Relaxed structures: Pm-3m BaMoO3(110) on P6/mmm SrPd5(10-10)

4 cells of BaMoO3(110) on 4 of SrPd5(10-10), with [1-11] along [1-213]; the film is strained by +4.2% and −1.2% in the plane and −0.9% along its normal. The learned potential PET-MAD placed the film on the substrate, for up to three pairs of terminations. DFT then relaxed up to 6 Å on each side of the interface, with the rest of the substrate held and the rest of the film rigid, and the same atoms of each slab alone.

The interface (20 Ba, 20 Mo, 60 O, 60 Pd and 12 Sr atoms), relaxed in r2SCAN+rVV10:
172
Lattice="4.3904 5.3874 0 -8.7808 10.7747 0 0 0 40.32" pbc="T T F"
Pd -2.196 5.386 6.536
Pd 2.195 5.386 6.536
Pd -6.586 10.773 6.536
Pd -2.196 10.773 6.536
Sr 0.002 2.695 6.681
Sr -4.389 8.082 6.681
Sr 0.002 8.082 6.681
Sr -4.389 13.469 6.681
Pd 0.001 -0.001 8.088
Pd -4.39 5.387 8.088
Pd 0.001 5.387 8.088
Pd -4.39 10.774 8.088
Pd -2.193 4.037 8.861
Pd 2.197 4.037 8.861
Pd -2.195 6.734 8.863
Pd 2.196 6.734 8.863
Pd -6.583 9.425 8.861
Pd -2.193 9.425 8.861
Pd -6.585 12.121 8.863
Pd -2.195 12.121 8.863
Pd 0.001 2.694 9.677
Pd -4.39 8.081 9.677
Pd 0.001 8.081 9.677
Pd -4.39 13.469 9.677
Sr 0.002 0.002 11.2
Pd 2.194 2.692 11.194
Sr -4.388 5.389 11.2
Sr 0.002 5.389 11.2
Pd -2.196 8.079 11.194
Pd 2.194 8.079 11.194
Sr -4.388 10.776 11.2
Pd -2.196 13.466 11.194
Pd 0 2.694 12.736
Pd -4.39 8.081 12.736
Pd 0 8.081 12.736
Pd -4.39 13.468 12.736
Pd -2.195 4.04 13.514
Pd 2.195 4.04 13.514
Pd -2.195 6.734 13.514
Pd 2.195 6.734 13.514
Pd -6.586 9.428 13.514
Pd -2.195 9.428 13.514
Pd -6.586 12.122 13.514
Pd -2.195 12.122 13.514
Pd -4.39 16.147 14.232
Pd -4.376 5.372 14.258
Pd 0.027 5.418 14.342
Pd -4.409 10.754 14.341
Sr -0.07 2.667 15.68
Sr -4.365 8.019 15.791
Pd -2.139 10.778 15.819
Sr -4.396 13.483 15.78
Pd 2.306 5.323 15.913
Pd -2.202 5.406 15.859
Sr 0.044 8.107 15.862
Pd -6.684 10.875 15.892
Pd -4.413 10.718 17.301
Pd 0.106 5.399 17.374
Pd -4.368 5.381 17.544
Pd -4.367 16.105 17.739
Pd -6.49 9.228 17.982
Pd -2.266 9.334 18.049
Pd -2.046 4.105 18.138
Pd -2.076 6.755 18.171
Pd 2.187 6.833 18.158
Pd -2.278 11.99 18.151
Pd 0.204 2.588 18.42
Pd -6.419 11.815 18.609
Pd 2.175 4.252 18.747
Pd -4.463 13.512 18.65
Pd -4.43 7.837 18.938
Pd 0.159 8.32 19.01
O -1.158 3.776 20.064
O -3.209 12.15 20.142
O -1.938 7.87 20.194
O -8.673 10.664 20.211
Ba -0.267 6 21.004
Ba -1.402 10.308 21.026
Ba -6.805 9.013 21.12
Mo -2.501 3.298 21.191
Mo 3.058 4.804 21.156
Mo -3.463 7.44 21.188
O -4.158 9.757 21.227
Mo -4.596 11.644 21.221
Ba 0.81 2.148 21.265
O -3.102 5.579 21.263
O 2.373 6.794 21.266
O -5.235 13.666 21.359
O 1.561 4.495 22.542
O -5.003 7.233 22.495
O 0.438 8.504 22.531
O -6.103 11.29 22.574
O -1.21 3.781 22.733
O -2.342 7.904 22.769
O -3.396 11.955 22.754
O -4.502 15.967 22.819
Mo 0.237 4.196 24.024
Ba -3.03 5.505 24.013
O -0.307 6.197 24.007
Ba 2.449 6.846 24.035
Mo -0.852 8.233 24.008
O -6.846 8.925 24.029
Ba -4.112 9.585 24.008
O -1.37 10.258 24.003
Mo -7.412 10.925 24.04
Mo -1.921 12.296 24.004
Ba -5.222 13.631 24.047
O 0.816 2.171 24.069
O 1.637 4.537 25.421
O -4.923 7.226 25.407
O 0.55 8.563 25.415
O -6.028 11.265 25.432
O -1.102 3.858 25.476
O -2.185 7.897 25.483
O -3.274 11.941 25.476
O -4.366 15.97 25.503
Ba 0.806 2.167 26.847
Mo -2.487 3.514 26.847
Mo 3.001 4.86 26.847
O -3.034 5.534 26.846
Ba -0.291 6.208 26.847
O 2.454 6.881 26.846
Mo -3.584 7.554 26.847
Ba -6.877 8.902 26.847
O -4.131 9.575 26.846
Ba -1.389 10.248 26.847
Mo -4.682 11.595 26.847
O -5.229 13.615 26.846
O -1.119 3.855 28.26
O 1.632 4.522 28.26
O -4.954 7.216 28.26
O -2.217 7.895 28.26
O 0.534 8.562 28.26
O -6.051 11.256 28.26
O -3.314 11.936 28.26
O -4.412 15.976 28.26
Ba -3.065 5.531 29.647
Ba 2.423 6.878 29.647
Ba -4.163 9.572 29.647
Ba -5.26 13.612 29.647
O 0.81 2.168 29.708
Mo 0.259 4.183 29.675
O -0.288 6.209 29.708
Mo -0.839 8.224 29.675
O -6.873 8.903 29.708
O -1.385 10.249 29.708
Mo -7.424 10.917 29.675
Mo -1.936 12.264 29.675
O -1.182 3.808 30.979
O -2.28 7.849 30.979
O -3.378 11.889 30.979
O -4.475 15.93 30.979
O 1.578 4.521 31.165
O -5.007 7.214 31.165
O 0.481 8.561 31.165
O -6.105 11.255 31.165
Mo -2.347 3.639 32.487
Mo 3.141 4.986 32.487
O -3.021 5.494 32.459
O 2.467 6.841 32.459
Mo -3.445 7.679 32.487
O -4.119 9.535 32.459
Mo -4.542 11.72 32.487
O -5.216 13.575 32.459
Ba 0.839 2.229 32.556
Ba -0.259 6.269 32.556
Ba -6.845 8.963 32.556
Ba -1.357 10.31 32.556
O -1.152 3.833 33.782
O -2.249 7.873 33.782
O -3.347 11.914 33.782
O -4.444 15.954 33.782

The strained slab of Pm-3m BaMoO3(110) alone (20 Ba, 20 Mo and 60 O atoms), relaxed in r2SCAN+rVV10:
100
Lattice="4.3904 5.3874 0 -8.7808 10.7747 0 0 0 26.88" pbc="T T F"
O -1.071 3.871 6.579
O -2.169 7.911 6.579
O -3.266 11.952 6.579
O -4.364 15.992 6.58
Ba 0.846 2.278 7.702
Ba -0.251 6.318 7.702
Ba -6.837 9.012 7.702
Ba -1.349 10.359 7.702
Mo -2.349 3.703 7.815
Mo 3.139 5.05 7.815
O -3.02 5.5 7.791
O 2.468 6.846 7.791
Mo -3.446 7.743 7.815
O -4.117 9.54 7.791
Mo -4.544 11.784 7.815
O -5.215 13.581 7.791
O 1.616 4.548 9.117
O -4.97 7.242 9.117
O 0.518 8.589 9.117
O -6.068 11.282 9.117
O -1.156 3.754 9.347
O -2.254 7.794 9.347
O -3.351 11.835 9.347
O -4.449 15.875 9.347
O 0.864 2.161 10.574
Mo 0.316 4.183 10.602
Ba -3 5.537 10.648
O -0.234 6.202 10.574
Ba 2.488 6.884 10.648
Mo -0.782 8.224 10.602
O -6.819 8.895 10.574
Ba -4.097 9.578 10.648
O -1.331 10.242 10.574
Mo -7.367 10.918 10.602
Mo -1.879 12.264 10.602
Ba -5.195 13.618 10.648
O 1.696 4.522 12
O -4.889 7.216 12
O 0.599 8.563 12
O -5.987 11.256 12
O -1.047 3.859 12.062
O -2.145 7.899 12.062
O -3.242 11.94 12.062
O -4.34 15.98 12.062
Ba 0.849 2.169 13.437
Mo -2.444 3.516 13.436
Mo 3.044 4.862 13.436
O -2.991 5.536 13.435
Ba -0.249 6.21 13.437
O 2.496 6.883 13.435
Mo -3.542 7.556 13.436
Ba -6.834 8.903 13.437
O -4.089 9.576 13.435
Ba -1.346 10.25 13.437
Mo -4.639 11.597 13.436
O -5.187 13.617 13.435
O -1.077 3.857 14.849
O 1.674 4.524 14.849
O -4.911 7.217 14.849
O -2.174 7.897 14.849
O 0.577 8.564 14.849
O -6.009 11.258 14.849
O -3.272 11.938 14.849
O -4.37 15.978 14.849
Ba -3.023 5.533 16.236
Ba 2.465 6.88 16.236
Ba -4.12 9.574 16.236
Ba -5.218 13.614 16.236
O 0.852 2.17 16.297
Mo 0.301 4.185 16.264
O -0.245 6.211 16.297
Mo -0.796 8.226 16.264
O -6.831 8.905 16.297
O -1.343 10.251 16.297
Mo -7.382 10.919 16.264
Mo -1.894 12.266 16.264
O -1.14 3.81 17.568
O -2.238 7.85 17.568
O -3.335 11.891 17.568
O -4.433 15.931 17.568
O 1.621 4.523 17.754
O -4.965 7.216 17.754
O 0.523 8.563 17.754
O -6.062 11.257 17.754
O -2.979 5.496 19.048
O 2.509 6.843 19.048
O -4.077 9.537 19.048
O -5.174 13.577 19.048
Ba 0.881 2.231 19.145
Mo -2.305 3.641 19.076
Mo 3.183 4.987 19.076
Ba -0.217 6.271 19.145
Mo -3.402 7.681 19.076
Ba -6.802 8.965 19.145
Ba -1.314 10.312 19.145
Mo -4.5 11.722 19.076
O -1.109 3.835 20.372
O -2.207 7.875 20.372
O -3.305 11.916 20.372
O -4.402 15.956 20.372

The interface (20 Ba, 20 Mo, 60 O, 60 Pd and 12 Sr atoms), relaxed in r2SCAN+rVV10:
172
Lattice="4.3904 5.3874 0 -8.7808 10.7747 0 0 0 40.96" pbc="T T F"
Pd 0.001 5.384 6.714
Pd -4.39 10.771 6.714
Pd 0.001 10.771 6.714
Pd -4.39 16.159 6.714
Pd -2.192 4.053 7.307
Pd 2.198 4.053 7.307
Pd -2.193 6.715 7.311
Pd 2.197 6.715 7.311
Pd -6.583 9.441 7.307
Pd -2.192 9.441 7.307
Pd -6.584 12.103 7.311
Pd -2.193 12.102 7.311
Pd 0.002 2.691 7.942
Pd -4.388 8.079 7.942
Pd 0.002 8.079 7.942
Pd -4.388 13.466 7.942
Pd -2.195 2.693 9.622
Pd 2.195 2.693 9.622
Sr -0.006 5.388 9.633
Sr 4.385 5.388 9.633
Pd -6.585 8.08 9.622
Pd -2.195 8.08 9.622
Sr -4.396 10.775 9.633
Sr -0.006 10.775 9.633
Pd 0.001 2.692 11.173
Pd -4.39 8.08 11.173
Pd 0.001 8.08 11.173
Pd -4.39 13.467 11.173
Pd -2.195 4.04 11.94
Pd 2.195 4.04 11.94
Pd -2.195 6.734 11.94
Pd 2.195 6.734 11.94
Pd -6.586 9.428 11.94
Pd -2.195 9.428 11.94
Pd -6.586 12.122 11.94
Pd -2.195 12.122 11.94
Pd 0 0 12.718
Pd -4.39 5.387 12.718
Pd 0 5.387 12.718
Pd -4.39 10.775 12.718
Sr -4.397 8.09 14.233
Sr -0.004 8.114 14.222
Sr -4.4 13.424 14.241
Sr 0.006 2.684 14.306
Pd -2.198 5.42 14.25
Pd 2.195 5.389 14.256
Pd -6.573 10.735 14.267
Pd -2.205 10.82 14.271
Pd 0.033 5.449 15.723
Pd -4.41 16.049 15.696
Pd -4.377 5.432 15.806
Pd -4.416 10.769 15.836
Pd -2.125 4.071 16.523
Pd -2.201 9.441 16.544
Pd 2.164 3.99 16.626
Pd -2.153 6.766 16.622
Pd 2.229 6.771 16.623
Pd -6.671 12.062 16.591
Pd -6.63 9.362 16.68
Pd -2.201 12.08 16.712
Pd -4.372 8.066 17.242
Pd 0.004 8.192 17.247
Pd -4.422 13.364 17.278
Pd 0.022 2.724 17.537
Sr 4.156 5.349 18.594
Sr 0.055 5.497 18.689
Pd -2.295 2.941 18.898
Sr -4.222 5.563 18.905
Sr -4.654 10.57 18.874
Pd -1.995 8.342 18.991
Pd -6.617 13.01 19.105
Pd -6.413 7.899 19.209
O 2.183 5.492 20.059
O -4.837 12.563 20.36
O -2.337 4.463 20.459
O -3.512 8.613 20.485
Mo -5.053 8.112 21.394
O -4.436 6.142 21.521
O -5.556 10.145 21.559
Ba -0.475 2.74 21.653
Mo 0.706 9.283 21.716
Mo -6.019 12.147 21.725
Ba -3.827 14.694 21.745
Mo 1.725 5.382 21.8
Ba -1.767 6.804 21.786
O 1.138 7.386 21.772
Ba -2.675 10.75 21.776
O 2.206 3.392 21.882
O -6.311 7.786 22.924
O 0.288 5.075 23.149
O -0.775 9.084 23.069
O -7.442 11.752 23.065
O -2.499 4.433 23.219
O -4.671 12.411 23.195
O 2.993 5.719 23.259
O -3.513 8.438 23.269
Mo 0.062 0.675 24.535
O -0.498 2.708 24.52
Mo -1.053 4.738 24.544
Ba -4.329 6.138 24.479
Mo -2.105 8.806 24.541
Ba -5.397 10.076 24.498
O -2.64 10.809 24.525
Mo -3.226 12.82 24.526
O -3.777 14.823 24.519
Ba 2.246 3.355 24.595
O -1.573 6.773 24.556
Ba 1.157 7.432 24.584
O -6.216 7.775 25.915
O -0.724 9.133 25.947
O -7.336 11.795 25.936
O -2.39 4.4 25.98
O 0.345 5.07 25.95
O 3.09 5.74 25.993
O -3.462 8.458 25.998
O -4.589 12.473 25.971
Ba -0.49 2.713 27.363
O 2.255 3.386 27.362
Mo 1.705 5.406 27.362
O -4.331 6.08 27.362
Ba -1.588 6.754 27.363
O 1.157 7.427 27.362
Mo -4.881 8.1 27.362
Mo 0.607 9.447 27.362
O -5.428 10.12 27.362
Ba -2.686 10.794 27.363
Mo -5.979 12.14 27.362
Ba -3.783 14.835 27.363
O -2.416 4.401 28.776
O 0.335 5.068 28.776
O 3.072 5.747 28.776
O -6.25 7.761 28.776
O -3.513 8.441 28.776
O -0.763 9.108 28.776
O -7.348 11.802 28.776
O -4.611 12.482 28.776
Mo 0.06 0.688 30.191
O -0.487 2.714 30.224
Ba 2.224 3.383 30.162
Mo -1.038 4.729 30.191
Ba -4.362 6.077 30.162
O -1.584 6.755 30.224
Ba 1.126 7.424 30.162
Mo -2.136 8.769 30.191
Ba -5.46 10.117 30.162
O -2.682 10.795 30.224
Mo -3.233 12.81 30.191
O -3.78 14.836 30.224
O -2.479 4.354 31.494
O 3.009 5.701 31.494
O -3.577 8.394 31.494
O -4.674 12.435 31.494
O 0.282 5.066 31.681
O -6.304 7.76 31.681
O -0.816 9.107 31.681
O -7.402 11.801 31.681
O 2.268 3.346 32.975
Mo 1.844 5.531 33.003
O -4.318 6.04 32.975
O 1.17 7.387 32.975
Mo -4.741 8.225 33.003
Mo 0.747 9.572 33.003
O -5.416 10.08 32.975
Mo -5.839 12.266 33.003
Ba -0.458 2.774 33.072
Ba -1.556 6.815 33.072
Ba -2.653 10.855 33.072
Ba -3.751 14.896 33.072
O -2.448 4.379 34.298
O 3.039 5.726 34.298
O -3.546 8.419 34.298
O -4.644 12.46 34.298
